Relaxed structures: Fm-3m NbN(100) on Fm-3m Cu(111)

3 cells of NbN(100) on 5 of Cu(111), with [001] along [1-21]; the film is strained by −0.7% and −4.5% in the plane and +1.2% along its normal. The learned potential PET-MAD placed the film on the substrate, for up to three pairs of terminations. DFT then relaxed up to 6 Å on each side of the interface, with the rest of the substrate held and the rest of the film rigid, and the same atoms of each slab alone.

The interface (30 Cu, 18 N and 18 Nb atoms), relaxed in r2SCAN+rVV10:
66
Lattice="0 4.3716 0 -6.3098 -2.1858 0 0 0 38.4" pbc="T T F"
Cu -5.047 -1.462 7.113
Cu -3.785 0.724 7.113
Cu -1.261 0.724 7.113
Cu -2.523 2.909 7.113
Cu 0.001 2.909 7.113
Cu -3.786 -0.734 9.14
Cu -5.048 1.452 9.14
Cu -2.524 1.452 9.14
Cu 0 1.452 9.14
Cu -1.262 3.638 9.14
Cu -6.305 -2.184 11.173
Cu -5.043 0.002 11.173
Cu -2.519 0.002 11.173
Cu -3.781 2.188 11.173
Cu -1.257 2.188 11.173
Cu -5.053 -1.451 13.221
Cu -3.791 0.732 13.233
Cu -1.27 0.737 13.22
Cu -2.533 2.918 13.233
Cu -0.006 2.928 13.216
Cu 0 1.493 15.244
Cu -3.793 -0.721 15.284
Cu -5.049 1.481 15.271
Cu -2.521 1.467 15.284
Cu -1.264 3.671 15.265
Cu -5.056 0.041 17.329
Cu -0.005 0.083 17.309
Cu -1.256 2.234 17.32
Cu -2.536 -0.018 17.359
Cu -3.781 2.168 17.367
Nb -6.293 1.121 19.617
Nb -4.19 -0.984 19.678
Nb -2.086 1.205 19.656
N -6.288 -1.041 20.129
N -4.21 1.2 20.133
N -2.07 3.389 20.137
N -2.088 1.227 22.008
N -4.196 -0.967 22.091
N -6.288 1.13 22.147
Nb -6.305 -1.057 22.272
Nb -4.178 1.226 22.287
Nb -2.088 3.418 22.28
Nb -2.077 1.074 24.228
Nb -4.215 -1.167 24.364
N -4.165 1.006 24.541
Nb -6.279 1.305 24.465
N -0.005 1.333 24.526
N -2.091 3.268 24.53
Nb -6.295 -1.029 26.677
N -4.192 -1.029 26.677
N -6.295 1.156 26.677
Nb -4.192 1.156 26.677
N -2.088 1.156 26.677
Nb -2.088 3.342 26.677
N -6.293 -1.028 28.855
N -4.19 1.158 28.855
N -2.087 3.344 28.855
Nb -4.189 -1.027 29.08
Nb -6.292 1.159 29.08
Nb -2.086 1.159 29.08
Nb -6.285 -1.032 31.013
Nb -4.182 1.154 31.013
Nb -2.079 3.34 31.013
N -4.182 -1.03 31.317
N -6.285 1.156 31.317
N -2.079 1.156 31.317

The strained slab of Fm-3m NbN(100) alone (18 N and 18 Nb atoms), relaxed in r2SCAN+rVV10:
36
Lattice="0 4.3716 0 -6.3098 -2.1858 0 0 0 25.6" pbc="T T F"
N -6.279 -1.072 6.936
N -4.17 1.113 6.945
N -2.069 3.284 6.947
Nb -4.175 -1.069 7.325
Nb -6.275 1.122 7.324
Nb -2.068 1.087 7.324
Nb -6.28 -1.122 9.26
Nb -4.171 1.08 9.274
Nb -2.069 3.371 9.261
N -4.174 -1.105 9.474
N -6.277 1.07 9.478
N -2.07 1.178 9.476
N -6.271 -1.148 11.537
N -2.078 3.385 11.535
N -4.172 1.088 11.556
Nb -4.171 -1.103 11.798
Nb -6.297 1.019 11.803
Nb -2.051 1.221 11.805
Nb -6.277 -1.068 13.915
N -4.173 -1.068 13.915
N -6.277 1.118 13.915
Nb -4.173 1.118 13.915
N -2.07 1.118 13.915
Nb -2.07 3.303 13.915
N -6.275 -1.067 16.092
N -4.172 1.119 16.092
N -2.069 3.305 16.092
Nb -4.171 -1.066 16.317
Nb -6.274 1.12 16.317
Nb -2.068 1.12 16.317
Nb -6.267 -1.071 18.25
Nb -4.164 1.115 18.25
Nb -2.061 3.301 18.25
N -4.164 -1.069 18.554
N -6.267 1.117 18.554
N -2.06 1.117 18.554
